Relaxed structures from a DFT study of these cases:
- W on In's site with added H near the interface of amorphous Al2O3 on bixbyite In2O3(001)
- W on In's site near the interface of amorphous Al2O3 on bixbyite In2O3(001)

They can include metastable forms and reference structures, such as a clean host or a free molecule. Learned potentials proposed many of the starting structures, and made any amorphous part.

A periodic cell (Al44HIn47O138W, charge +4), relaxed in r2SCAN:
231
Lattice="10.1571 0 0 0 10.1571 0 0 0 26.5713" pbc="T T T"
O 9.635 3.241 -0.002
O 6.516 4.042 0.128
O 2 4.566 0.307
O 3.896 9.493 0.352
In 2.704 7.79 0.925
In 0.093 4.995 1.05
In 0.233 9.845 1.04
In 7.9 2.711 1.097
In 7.606 7.768 1.113
In 5.317 0.592 1.225
In 2.723 2.8 1.214
In 5.352 5.439 1.232
O 9.335 1.248 2.1
O 6.322 9.112 2.13
O 4.217 4.054 2.248
O 1.194 6.444 2.158
O 4.01 6.804 2.33
O 1.723 9.177 2.413
O 3.683 1.352 2.544
O 8.767 4.144 2.494
O 6.799 6.351 2.526
O 9.073 8.662 2.477
O 6.525 1.757 2.63
O 1.409 3.621 2.697
In 7.836 0.13 3.283
In 2.658 5.256 3.276
In 9.987 2.685 3.641
In 0.478 7.774 3.623
In 5.523 7.769 3.619
In 4.925 2.683 3.732
In 2.664 0.173 3.946
In 7.802 5.234 4.031
O 4.021 8.741 4.743
O 1.344 1.723 4.849
O 6.437 3.695 4.831
O 8.739 1.276 4.87
O 3.643 4.154 4.938
O 1.742 6.341 4.899
O 9.123 6.81 4.855
O 6.802 9.21 4.857
O 6.332 6.45 5.248
O 1.258 9.116 5.205
O 4.094 1.356 5.288
O 9.212 4.033 5.3
In 2.693 7.797 6.147
In 5.231 9.97 6.146
In 0.145 0.502 6.154
In 2.684 2.713 6.2
In 7.756 2.682 6.173
In 5.212 4.911 6.187
In 0.174 5.583 6.196
In 7.751 7.79 6.166
O 9.179 9.148 7.148
O 6.315 1.354 7.188
O 4.125 6.457 7.199
O 1.253 4.064 7.331
O 3.658 9.213 7.538
O 1.69 1.285 7.59
O 6.76 4.096 7.567
O 1.363 6.848 7.633
O 6.432 8.733 7.63
O 9.055 1.739 7.674
O 3.982 3.68 7.733
O 8.771 6.396 7.687
In 7.733 0.15 8.351
In 2.694 5.302 8.356
In 0.448 2.652 8.707
In 5.54 2.666 8.732
In 4.881 7.811 8.702
In 10.014 7.884 8.655
In 7.701 5.232 9.021
In 2.705 0.187 9.058
O 6.772 1.225 9.947
O 6.433 6.811 9.895
O 1.343 8.8 9.886
O 8.744 9.17 9.91
O 3.994 1.757 9.977
O 9.21 3.731 9.98
O 3.604 6.378 9.956
O 1.501 4.38 10.168
O 6.414 4.051 10.34
O 4.121 9.159 10.3
O 1.227 1.44 10.372
O 9.329 6.302 10.54
In 7.77 2.614 11.22
In 5.142 5.551 11.216
In 7.661 7.919 11.248
W 0.148 4.925 11.302
In 2.731 7.868 11.277
In 0.136 9.992 11.311
In 5.174 0.522 11.354
In 2.663 2.618 11.427
H 7.564 5.452 11.97
O 4.037 4.045 12.205
O 1.142 6.302 12.181
O 6.218 9.07 12.309
O 9.16 1.418 12.381
O 8.923 4.325 12.46
O 6.988 6.076 12.45
O 6.406 1.816 12.638
O 9.065 8.775 12.619
O 1.687 9.126 12.647
O 1.226 3.736 12.665
O 4.08 6.857 12.68
O 3.58 1.297 12.889
In 7.639 0.121 13.484
In 2.724 5.329 13.478
In 4.891 2.723 13.919
In 0.386 7.765 13.872
In 9.991 2.682 13.954
In 5.367 7.814 14.107
In 2.479 0.079 14.346
In 7.88 5.332 14.334
O 3.777 4.265 14.869
O 8.838 7.057 14.859
O 6.923 8.963 14.923
O 1.855 6.572 14.963
O 1.044 1.504 15.112
O 6.703 3.567 15.076
O 4.05 9.052 15.1
O 8.643 1.144 15.189
O 5.763 1.217 15.192
O 6.027 6.085 15.175
O 9.349 4.169 15.256
O 0.947 9.113 15.361
Al 7.202 1.983 15.809
Al 7.978 8.123 16.01
Al 10.067 0.217 16.148
Al 4.726 0.159 16.157
O 3.316 1.214 16.242
O 1.557 3.864 16.345
Al 6.043 4.732 16.31
Al 3.146 4.633 16.481
Al 0.008 4.721 16.736
Al 1.665 7.167 16.683
Al 1.873 2.085 16.761
O 9.095 9.087 16.985
O 0.088 6.439 17.145
O 4.703 3.956 17.159
O 7.022 7.524 17.326
O 7.511 4.842 17.366
O 7.276 2.035 17.545
O 2.879 6.044 17.506
O 0.609 1.086 17.568
O 5.58 9.867 17.586
O 1.473 8.436 17.95
O 9.76 3.872 18.297
O 2.463 2.85 18.408
Al 7.622 6.289 18.416
Al 9.878 8.16 18.405
Al 8.002 3.394 18.463
Al 5.856 8.249 18.593
Al 6.516 0.773 18.737
Al 4.206 3.137 18.655
O 4.127 7.928 18.895
Al 0.769 0.715 19.328
Al 2.613 8.709 19.3
O 5.008 1.738 19.381
Al 1.096 3.606 19.375
Al 3.335 6.193 19.414
O 6.229 6.572 19.392
O 8.93 6.95 19.437
O 6.847 9.369 19.59
O 9.776 9.533 19.63
O 2.48 0.262 19.716
O 6.909 3.906 19.705
O 4.284 4.554 19.665
O 7.728 1.453 19.989
O 0.337 2.212 20.196
O 1.865 4.948 20.172
O 2.109 7.348 20.273
Al 5.972 5.332 20.624
Al 8.253 9.836 20.68
Al 3.975 0.987 20.808
Al 6.544 2.567 20.942
O 4.314 6.279 21.199
Al 8.603 6.794 21.273
O 3.142 2.482 21.493
Al 3.76 4.237 21.459
Al 9.34 2.287 21.631
Al 1.683 6.188 21.635
O 5.592 1.224 21.739
O 7.347 5.682 21.732
O 5.497 3.949 21.798
O 7.927 8.379 21.802
O 3.766 9.509 21.766
O 9.202 0.549 22.015
O 10.084 6.126 22.008
O 7.819 2.969 22.094
Al 4.025 7.729 22.203
O 0.207 3.413 22.538
O 2.522 4.691 22.646
Al 1.884 2.875 22.839
O 2.428 7.369 22.849
O 1.523 0.993 22.939
Al 6.987 4.24 23.104
Al 2.959 0.003 23.207
Al 0.04 0.084 23.406
Al 9.996 4.978 23.423
Al 6.978 8.304 23.354
Al 5.767 1.189 23.492
O 5.252 7.749 23.491
O 0.142 8.579 23.954
O 6.938 10.029 23.986
O 4.136 0.939 24.117
O 6.209 2.74 24.162
O 8.471 4.676 24.181
O 6.156 5.399 24.172
O 7.984 7.381 24.443
Al 1.785 7.718 24.531
O 1.721 3.181 24.622
O 0.897 5.895 24.575
O 2.52 9.366 24.662
O 9.529 1.074 24.779
Al 4.87 6.384 24.887
Al 2.369 4.908 25.193
O 4.15 4.612 25.332
Al 7.523 5.801 25.266
Al 7.963 0.369 25.374
O 3.167 6.83 25.446
Al 9.482 7.784 25.394
Al 0.507 2.272 25.566
Al 5.309 3.288 25.57
Al 3.257 0.49 25.747
O 6.054 6.756 26.295
O 0.905 8.088 26.336
O 8.645 9.162 26.312
O 4.257 2.027 26.434
O 1.624 1.19 26.532
O 6.981 1.184 26.524
O 8.82 6.35 26.551

A periodic cell (Al44HIn47O138W, charge +4), relaxed in r2SCAN:
231
Lattice="10.1571 0 0 0 10.1571 0 0 0 26.5713" pbc="T T T"
O 9.639 3.238 -0.002
O 6.519 4.044 0.126
O 2.002 4.569 0.306
O 3.897 9.495 0.353
In 2.704 7.792 0.921
In 0.095 4.998 1.044
In 0.232 9.847 1.038
In 7.902 2.714 1.095
In 7.606 7.771 1.109
In 5.318 0.596 1.222
In 2.723 2.801 1.21
In 5.353 5.442 1.229
O 9.337 1.252 2.103
O 6.324 9.117 2.124
O 4.216 4.058 2.241
O 1.191 6.449 2.155
O 4.009 6.809 2.327
O 1.722 9.182 2.413
O 3.683 1.357 2.542
O 8.765 4.152 2.491
O 6.797 6.358 2.522
O 9.071 8.668 2.475
O 6.526 1.763 2.628
O 1.408 3.626 2.691
In 7.837 0.138 3.282
In 2.654 5.263 3.267
In 9.985 2.698 3.638
In 0.476 7.782 3.62
In 5.517 7.781 3.611
In 4.926 2.69 3.726
In 2.66 0.183 3.944
In 7.802 5.247 4.028
O 4.017 8.755 4.737
O 1.344 1.741 4.847
O 6.436 3.708 4.822
O 6.795 9.226 4.848
O 8.737 1.293 4.876
O 3.638 4.165 4.925
O 1.737 6.351 4.893
O 9.118 6.826 4.857
O 6.325 6.466 5.239
O 1.25 9.131 5.205
O 4.091 1.371 5.287
O 9.213 4.047 5.3
In 2.691 7.807 6.138
In 5.228 9.986 6.144
In 0.145 0.528 6.152
In 2.683 2.731 6.196
In 7.754 2.699 6.173
In 5.202 4.927 6.17
In 0.171 5.599 6.197
In 7.736 7.81 6.159
O 9.156 9.194 7.136
O 6.317 1.368 7.187
O 4.119 6.47 7.191
O 1.257 4.093 7.34
O 6.753 4.118 7.543
O 3.643 9.224 7.528
O 1.68 1.306 7.587
O 1.361 6.865 7.629
O 6.421 8.757 7.623
O 9.045 1.782 7.711
O 3.977 3.698 7.716
O 8.758 6.42 7.681
In 7.721 0.171 8.377
In 2.704 5.322 8.372
In 10.001 7.926 8.604
In 0.456 2.688 8.71
In 5.537 2.693 8.715
In 4.871 7.822 8.695
In 2.687 0.192 9.046
In 7.646 5.275 8.998
O 3.988 1.768 9.939
O 6.429 6.83 9.862
O 1.314 8.807 9.89
O 8.706 9.145 9.923
O 6.788 1.291 9.951
O 9.218 3.922 9.98
O 3.619 6.388 9.967
O 1.55 4.292 10.196
O 6.373 4.077 10.309
O 4.118 9.19 10.28
O 1.204 1.457 10.374
O 9.491 6.443 10.562
H 9.929 7.146 11.069
In 5.168 0.577 11.333
In 7.718 2.71 11.255
In 5.201 5.595 11.293
In 2.743 7.902 11.262
In 7.559 7.915 11.309
In 0.096 10.02 11.315
In 2.7 2.618 11.405
W 0.212 4.769 11.4
O 3.997 4.085 12.227
O 1.094 6.226 12.23
O 6.198 9.189 12.295
O 9.112 1.449 12.382
O 8.864 4.341 12.44
O 6.369 1.887 12.64
O 1.151 3.638 12.645
O 6.763 6.369 12.595
O 9.064 8.76 12.602
O 1.651 9.112 12.634
O 3.993 6.908 12.679
O 3.569 1.303 12.87
In 7.602 0.159 13.49
In 2.774 5.395 13.534
In 0.356 7.766 13.91
In 9.916 2.645 14.027
In 4.865 2.717 13.951
In 5.461 7.752 14.023
In 7.79 5.371 14.182
In 2.497 0.042 14.329
O 3.712 4.21 14.894
O 8.829 7.018 14.87
O 6.953 8.957 14.911
O 1.83 6.575 14.988
O 4.104 9.02 15.018
O 1.049 1.486 15.101
O 6.687 3.559 15.077
O 5.778 1.189 15.17
O 8.639 1.155 15.207
O 9.296 4.218 15.201
O 5.995 6.072 15.238
O 0.952 9.12 15.357
Al 7.183 1.987 15.817
Al 7.983 8.102 16.007
Al 4.746 0.105 16.116
Al 10.075 0.203 16.155
O 3.326 1.173 16.21
O 1.509 3.848 16.337
Al 6.079 4.721 16.334
Al 3.127 4.572 16.527
Al 1.88 2.061 16.733
Al 10.106 4.713 16.71
Al 1.663 7.117 16.716
O 9.102 9.074 16.981
O 4.724 3.935 17.163
O 0.072 6.423 17.163
O 7.043 7.516 17.34
O 7.538 4.821 17.392
O 7.261 2.025 17.549
O 2.869 5.999 17.53
O 0.627 1.072 17.567
O 5.581 9.845 17.572
O 1.476 8.412 17.953
O 9.757 3.846 18.287
O 2.488 2.862 18.367
Al 7.638 6.277 18.424
Al 9.876 8.146 18.404
Al 8.004 3.366 18.485
Al 5.862 8.23 18.588
Al 6.509 0.756 18.729
Al 4.231 3.123 18.659
O 4.131 7.906 18.889
Al 0.776 0.701 19.327
Al 1.103 3.599 19.346
Al 2.62 8.692 19.298
O 5.008 1.713 19.383
Al 3.338 6.172 19.421
O 6.238 6.555 19.394
O 8.937 6.944 19.452
O 6.843 9.36 19.591
O 9.777 9.524 19.626
O 2.486 0.248 19.712
O 6.901 3.887 19.714
O 4.288 4.535 19.675
O 7.734 1.447 19.979
O 0.355 2.205 20.189
O 1.863 4.936 20.165
O 2.121 7.337 20.28
Al 5.977 5.319 20.628
Al 8.255 9.826 20.674
Al 3.981 0.972 20.808
Al 6.551 2.552 20.948
O 4.321 6.265 21.202
Al 8.607 6.786 21.28
O 3.151 2.467 21.497
Al 3.77 4.22 21.465
Al 9.352 2.281 21.624
Al 1.686 6.173 21.634
O 5.6 1.21 21.741
O 7.353 5.67 21.736
O 5.505 3.936 21.809
O 7.929 8.373 21.803
O 3.769 9.499 21.767
O 9.208 0.543 22.007
O 10.088 6.117 22.013
O 7.829 2.957 22.095
Al 4.026 7.718 22.2
O 0.211 3.404 22.539
O 2.525 4.68 22.642
Al 1.888 2.866 22.837
O 1.526 0.985 22.94
O 2.432 7.356 22.851
Al 6.994 4.232 23.104
Al 2.962 10.153 23.206
Al 0.041 0.078 23.402
Al 10 4.969 23.424
Al 6.979 8.299 23.354
Al 5.769 1.182 23.494
O 5.254 7.741 23.49
O 0.145 8.574 23.951
O 6.939 10.023 23.988
O 4.137 0.934 24.116
O 6.216 2.731 24.165
O 8.476 4.669 24.184
O 6.16 5.391 24.174
O 7.986 7.375 24.442
Al 1.788 7.712 24.529
O 1.724 3.177 24.621
O 0.899 5.888 24.576
O 2.523 9.36 24.662
O 9.531 1.071 24.775
Al 4.873 6.38 24.884
Al 2.372 4.904 25.191
O 4.151 4.609 25.327
Al 7.526 5.796 25.266
Al 7.965 0.368 25.372
O 3.17 6.827 25.447
Al 9.484 7.782 25.392
Al 0.507 2.269 25.563
Al 5.312 3.289 25.567
Al 3.258 0.488 25.744
O 6.056 6.756 26.292
O 0.906 8.086 26.335
O 8.647 9.162 26.309
O 4.258 2.028 26.431
O 1.624 1.188 26.53
O 6.987 1.183 26.525
O 8.821 6.35 26.55

A periodic cell (Al44HIn47O138W, charge +4), relaxed in r2SCAN:
231
Lattice="10.1571 0 0 0 10.1571 0 0 0 26.5713" pbc="T T T"
O 6.522 4.043 0.122
O 2.003 4.567 0.303
O 3.901 9.493 0.346
In 2.71 7.789 0.911
In 0.096 4.998 1.034
In 0.235 9.842 1.026
In 7.907 2.712 1.086
In 7.604 7.769 1.102
In 5.323 0.594 1.212
In 2.727 2.8 1.203
In 5.353 5.44 1.222
O 9.342 1.247 2.095
O 6.326 9.115 2.123
O 4.222 4.055 2.24
O 1.196 6.439 2.154
O 4.012 6.806 2.326
O 1.727 9.175 2.401
O 3.691 1.355 2.533
O 8.775 4.146 2.487
O 6.801 6.352 2.518
O 9.074 8.662 2.469
O 6.534 1.76 2.62
O 1.42 3.617 2.696
In 7.842 0.134 3.272
In 2.662 5.257 3.265
In 9.993 2.687 3.631
In 0.481 7.774 3.607
In 5.526 7.774 3.608
In 4.938 2.685 3.716
In 2.67 0.174 3.924
In 7.814 5.24 4.018
O 4.027 8.752 4.734
O 1.349 1.719 4.838
O 6.452 3.695 4.823
O 9.129 6.818 4.849
O 6.807 9.219 4.847
O 8.743 1.282 4.868
O 3.653 4.162 4.927
O 1.752 6.34 4.899
O 6.347 6.458 5.236
O 1.255 9.119 5.184
O 4.109 1.358 5.27
O 9.22 4.037 5.297
In 0.143 0.495 6.138
In 2.692 7.821 6.13
In 5.242 9.979 6.143
In 2.701 2.704 6.172
In 7.766 2.687 6.177
In 5.235 4.914 6.162
In 0.173 5.591 6.188
In 7.758 7.81 6.154
O 6.326 1.364 7.19
O 4.16 6.488 7.177
O 9.182 9.16 7.159
O 1.26 4.057 7.328
O 3.656 9.22 7.532
O 1.713 1.263 7.559
O 6.775 4.12 7.569
O 1.359 6.863 7.616
O 6.432 8.741 7.621
O 9.055 1.746 7.688
O 4.008 3.68 7.69
O 8.774 6.41 7.678
In 2.732 5.321 8.238
In 7.73 0.146 8.378
In 0.49 2.608 8.671
In 5.554 2.685 8.734
In 4.869 7.835 8.711
In 10.004 7.89 8.672
In 7.612 5.355 9.008
In 2.705 0.185 9.064
O 6.778 1.266 9.942
O 6.372 6.857 9.9
O 1.325 8.808 9.891
O 8.712 9.141 9.941
O 3.99 1.776 9.967
O 3.559 6.293 9.992
O 9.45 3.677 10.101
O 1.682 4.511 10.24
O 6.495 4.087 10.336
O 4.101 9.158 10.295
O 1.237 1.432 10.356
H 2.407 5.145 10.505
O 9.233 6.288 10.518
In 7.748 2.632 11.252
In 5.225 5.59 11.333
In 2.705 7.88 11.286
In 0.099 10.007 11.326
In 5.156 0.557 11.352
W 10.147 4.932 11.38
In 7.633 7.88 11.352
In 2.643 2.609 11.455
O 1.088 6.292 12.143
O 4.014 4.063 12.188
O 6.214 9.174 12.288
O 9.138 1.47 12.392
O 8.819 4.427 12.512
O 6.371 1.874 12.64
O 6.759 6.376 12.636
O 1.145 3.724 12.651
O 3.964 6.873 12.683
O 9.055 8.821 12.66
O 1.648 9.137 12.653
O 3.567 1.3 12.887
In 7.591 0.158 13.516
In 2.68 5.327 13.475
In 4.872 2.724 13.949
In 0.352 7.768 13.889
In 9.983 2.676 14.027
In 5.442 7.736 14.019
In 2.509 0.029 14.349
In 7.772 5.384 14.258
O 3.711 4.23 14.853
O 8.821 7.045 14.873
O 6.917 8.957 14.93
O 1.791 6.53 14.955
O 4.107 9.014 15.028
O 1.055 1.445 15.107
O 6.678 3.57 15.09
O 5.794 1.199 15.171
O 8.654 1.157 15.204
O 9.298 4.212 15.23
O 5.975 6.083 15.276
O 1 9.046 15.421
Al 7.205 1.998 15.817
Al 7.97 8.119 16.016
Al 4.767 0.106 16.113
Al 10.095 0.187 16.16
O 3.341 1.171 16.217
O 1.525 3.839 16.336
Al 6.054 4.72 16.355
Al 3.116 4.632 16.471
Al 10.133 4.732 16.717
Al 1.633 7.199 16.658
Al 1.896 2.057 16.751
O 9.099 9.083 16.983
O 4.679 3.946 17.147
O 0.068 6.449 17.158
O 7.518 4.829 17.399
O 7.046 7.529 17.355
O 2.846 6.046 17.49
O 0.629 1.07 17.569
O 7.263 2.037 17.551
O 5.584 9.853 17.579
O 1.465 8.432 17.973
O 9.758 3.865 18.289
O 2.467 2.836 18.394
Al 7.631 6.283 18.432
Al 9.872 8.144 18.409
Al 8.005 3.38 18.483
Al 4.205 3.131 18.648
Al 5.858 8.239 18.596
Al 6.507 0.767 18.733
O 4.127 7.911 18.893
Al 0.77 0.7 19.328
Al 2.616 8.698 19.306
O 5.005 1.732 19.381
Al 1.094 3.595 19.354
Al 3.32 6.18 19.395
O 6.235 6.567 19.405
O 8.934 6.941 19.458
O 6.83 9.371 19.603
O 9.767 9.527 19.631
O 2.482 0.252 19.724
O 6.905 3.898 19.718
O 4.281 4.549 19.656
O 7.73 1.453 19.985
O 0.339 2.204 20.19
O 1.862 4.935 20.164
O 2.116 7.336 20.28
Al 5.97 5.325 20.628
Al 8.248 9.829 20.677
Al 3.973 0.98 20.803
Al 6.539 2.559 20.943
O 4.312 6.259 21.206
Al 8.602 6.786 21.282
O 3.142 2.477 21.491
Al 3.756 4.236 21.452
Al 9.337 2.28 21.622
Al 1.682 6.176 21.631
O 5.59 1.215 21.738
O 7.345 5.673 21.743
O 5.492 3.94 21.802
O 7.926 8.373 21.805
O 3.769 9.498 21.766
O 9.199 0.543 22.012
O 10.084 6.116 22.013
O 7.817 2.959 22.095
Al 4.022 7.717 22.196
O 0.204 3.4 22.539
O 2.516 4.684 22.644
Al 1.884 2.866 22.83
O 1.525 0.983 22.937
O 2.428 7.359 22.851
Al 6.988 4.235 23.099
Al 2.96 10.15 23.203
Al 0.04 0.077 23.398
Al 9.998 4.966 23.422
Al 6.974 8.297 23.352
Al 5.766 1.183 23.489
O 5.25 7.738 23.49
O 0.142 8.573 23.95
O 6.934 10.022 23.985
O 4.135 0.931 24.114
O 6.212 2.73 24.162
O 8.473 4.668 24.182
O 6.155 5.387 24.176
O 7.981 7.373 24.441
Al 1.785 7.712 24.526
O 1.725 3.175 24.617
O 0.894 5.888 24.578
O 2.519 9.36 24.661
O 9.532 1.067 24.776
Al 4.87 6.383 24.88
Al 2.369 4.901 25.184
O 4.149 4.611 25.332
Al 7.524 5.792 25.263
Al 7.965 0.364 25.366
O 3.168 6.828 25.445
Al 9.482 7.777 25.386
Al 0.51 2.266 25.557
Al 5.312 3.292 25.561
Al 3.26 0.487 25.739
O 6.054 6.758 26.291
O 0.904 8.082 26.334
O 8.646 9.157 26.305
O 4.262 2.028 26.427
O 1.627 1.187 26.528
O 6.991 1.18 26.522
O 8.82 6.346 26.548
O 9.643 3.236 26.564

A periodic cell (Al44HIn47O138W, charge +4), relaxed in r2SCAN:
231
Lattice="10.1571 0 0 0 10.1571 0 0 0 26.5713" pbc="T T T"
O 9.642 3.233 -0.002
O 6.522 4.037 0.128
O 2.006 4.562 0.306
O 3.901 9.488 0.351
In 2.71 7.785 0.922
In 0.098 4.99 1.045
In 0.238 9.839 1.038
In 7.906 2.707 1.095
In 7.61 7.763 1.111
In 5.322 0.587 1.221
In 2.727 2.794 1.211
In 5.357 5.434 1.23
O 9.341 1.243 2.098
O 6.326 9.107 2.126
O 4.221 4.049 2.243
O 1.198 6.438 2.156
O 4.013 6.8 2.329
O 1.728 9.171 2.412
O 3.687 1.346 2.542
O 8.771 4.141 2.493
O 6.803 6.347 2.524
O 9.077 8.657 2.474
O 6.53 1.753 2.626
O 1.413 3.615 2.695
In 7.839 0.126 3.277
In 2.66 5.252 3.27
In 9.99 2.683 3.639
In 0.481 7.766 3.619
In 5.524 7.768 3.616
In 4.931 2.679 3.726
In 2.668 0.168 3.944
In 7.806 5.231 4.03
O 4.021 8.739 4.743
O 1.346 1.718 4.849
O 6.44 3.693 4.827
O 6.803 9.211 4.849
O 8.739 1.274 4.866
O 3.645 4.151 4.925
O 1.743 6.334 4.901
O 9.126 6.806 4.852
O 6.332 6.451 5.244
O 1.257 9.108 5.2
O 4.098 1.356 5.285
O 9.217 4.028 5.302
In 0.139 0.489 6.141
In 2.692 7.792 6.149
In 5.234 9.971 6.145
In 2.69 2.716 6.189
In 7.758 2.678 6.172
In 5.206 4.913 6.175
In 0.175 5.58 6.201
In 7.753 7.795 6.157
O 6.321 1.353 7.191
O 4.12 6.454 7.197
O 9.176 9.151 7.156
O 1.26 4.062 7.341
O 3.653 9.209 7.536
O 1.704 1.26 7.571
O 6.761 4.104 7.552
O 1.359 6.845 7.644
O 6.431 8.737 7.618
O 9.056 1.727 7.673
O 3.979 3.687 7.719
O 8.763 6.398 7.67
In 7.727 0.141 8.377
In 2.704 5.311 8.386
In 0.475 2.614 8.67
In 5.54 2.681 8.72
In 4.881 7.81 8.694
In 10.005 7.885 8.657
In 7.625 5.3 9
In 2.71 0.192 9.058
O 6.763 1.251 9.945
O 6.424 6.845 9.881
O 1.339 8.793 9.914
O 8.729 9.138 9.938
O 3.982 1.793 9.962
O 9.215 3.655 9.982
O 3.634 6.392 9.98
O 1.506 4.37 10.175
O 6.404 4.073 10.316
O 4.149 9.206 10.272
O 1.228 1.467 10.381
O 9.325 6.245 10.464
W 0.017 4.782 11.22
In 7.694 2.639 11.256
In 5.215 5.594 11.305
In 2.817 7.942 11.284
In 7.625 7.885 11.326
In 0.122 10.019 11.328
In 5.157 0.578 11.357
In 2.674 2.696 11.403
H 0.475 7.13 11.619
O 0.923 6.435 12.133
O 4.035 4.084 12.242
O 6.215 9.17 12.289
O 9.143 1.449 12.383
O 8.833 4.278 12.437
O 6.769 6.371 12.607
O 9.079 8.779 12.635
O 1.672 9.123 12.644
O 6.368 1.855 12.663
O 1.184 3.931 12.658
O 3.964 6.874 12.709
O 3.541 1.348 12.864
In 7.622 0.15 13.494
In 2.727 5.354 13.547
In 4.863 2.732 13.955
In 9.948 2.733 13.97
In 0.339 7.816 13.991
In 5.45 7.763 14.025
In 7.783 5.383 14.191
In 2.491 0.091 14.325
O 3.717 4.22 14.915
O 8.803 7.038 14.895
O 6.929 8.983 14.927
O 1.821 6.601 14.987
O 4.095 9.047 15.003
O 1.049 1.566 15.072
O 6.686 3.581 15.074
O 5.763 1.22 15.192
O 8.638 1.184 15.197
O 9.291 4.248 15.203
O 5.992 6.094 15.25
O 0.94 9.211 15.354
Al 7.184 2.008 15.811
Al 7.957 8.127 16.02
Al 4.737 0.12 16.118
Al 10.039 0.257 16.147
O 3.31 1.184 16.209
O 1.505 3.884 16.34
Al 6.08 4.737 16.338
Al 3.14 4.561 16.553
Al 1.869 2.089 16.715
Al 10.096 4.73 16.714
Al 1.685 7.095 16.742
O 9.095 9.096 16.976
O 4.742 3.937 17.176
O 0.079 6.437 17.171
O 7.542 4.835 17.395
O 7.036 7.529 17.354
O 7.268 2.034 17.546
O 2.889 5.997 17.545
O 0.617 1.105 17.556
O 5.572 9.854 17.576
O 1.485 8.417 17.943
O 9.756 3.861 18.292
O 2.496 2.888 18.353
Al 7.635 6.288 18.433
Al 9.879 8.157 18.389
Al 8.006 3.374 18.486
Al 5.858 8.241 18.597
Al 6.513 0.764 18.725
Al 4.24 3.128 18.667
O 4.131 7.914 18.9
Al 0.777 0.714 19.314
Al 1.106 3.612 19.344
Al 2.617 8.7 19.299
O 5.013 1.717 19.387
Al 3.35 6.181 19.438
O 6.235 6.561 19.403
O 8.94 6.956 19.45
O 6.844 9.37 19.591
O 9.783 9.535 19.613
O 2.486 0.258 19.705
O 6.901 3.891 19.716
O 4.294 4.539 19.685
O 7.74 1.454 19.976
O 0.361 2.215 20.184
O 1.87 4.94 20.172
O 2.118 7.342 20.281
Al 5.981 5.32 20.633
Al 8.261 9.831 20.67
Al 3.985 0.974 20.809
Al 6.554 2.553 20.949
O 4.321 6.27 21.206
Al 8.613 6.79 21.279
O 3.155 2.469 21.498
Al 3.773 4.22 21.472
Al 9.357 2.284 21.62
Al 1.688 6.177 21.636
O 5.604 1.211 21.743
O 7.359 5.674 21.737
O 5.509 3.938 21.815
O 7.935 8.378 21.801
O 3.768 9.502 21.765
O 9.215 0.545 22.001
O 10.091 6.119 22.014
O 7.834 2.958 22.095
Al 4.029 7.723 22.205
O 0.216 3.406 22.537
O 2.53 4.68 22.649
Al 1.891 2.866 22.839
O 1.528 0.986 22.94
O 2.435 7.358 22.853
Al 6.998 4.23 23.107
Al 2.964 10.155 23.207
Al 0.043 0.077 23.4
Al 10.003 4.969 23.424
Al 6.984 8.298 23.353
Al 5.775 1.18 23.496
O 5.259 7.742 23.491
O 0.148 8.574 23.952
O 6.945 10.021 23.987
O 4.141 0.932 24.117
O 6.221 2.729 24.166
O 8.48 4.667 24.185
O 6.164 5.39 24.174
O 7.99 7.373 24.44
Al 1.791 7.711 24.531
O 1.727 3.173 24.622
O 0.903 5.887 24.576
O 2.527 9.358 24.661
O 9.534 1.068 24.775
Al 4.877 6.377 24.886
Al 2.376 4.9 25.191
O 4.156 4.605 25.331
Al 7.53 5.794 25.266
Al 7.97 0.362 25.373
O 3.175 6.824 25.447
Al 9.488 7.778 25.391
Al 0.511 2.264 25.564
Al 5.316 3.283 25.569
Al 3.262 0.484 25.745
O 6.061 6.751 26.294
O 0.911 8.081 26.334
O 8.651 9.156 26.31
O 4.262 2.022 26.432
O 1.629 1.183 26.53
O 6.989 1.177 26.524
O 8.826 6.345 26.55
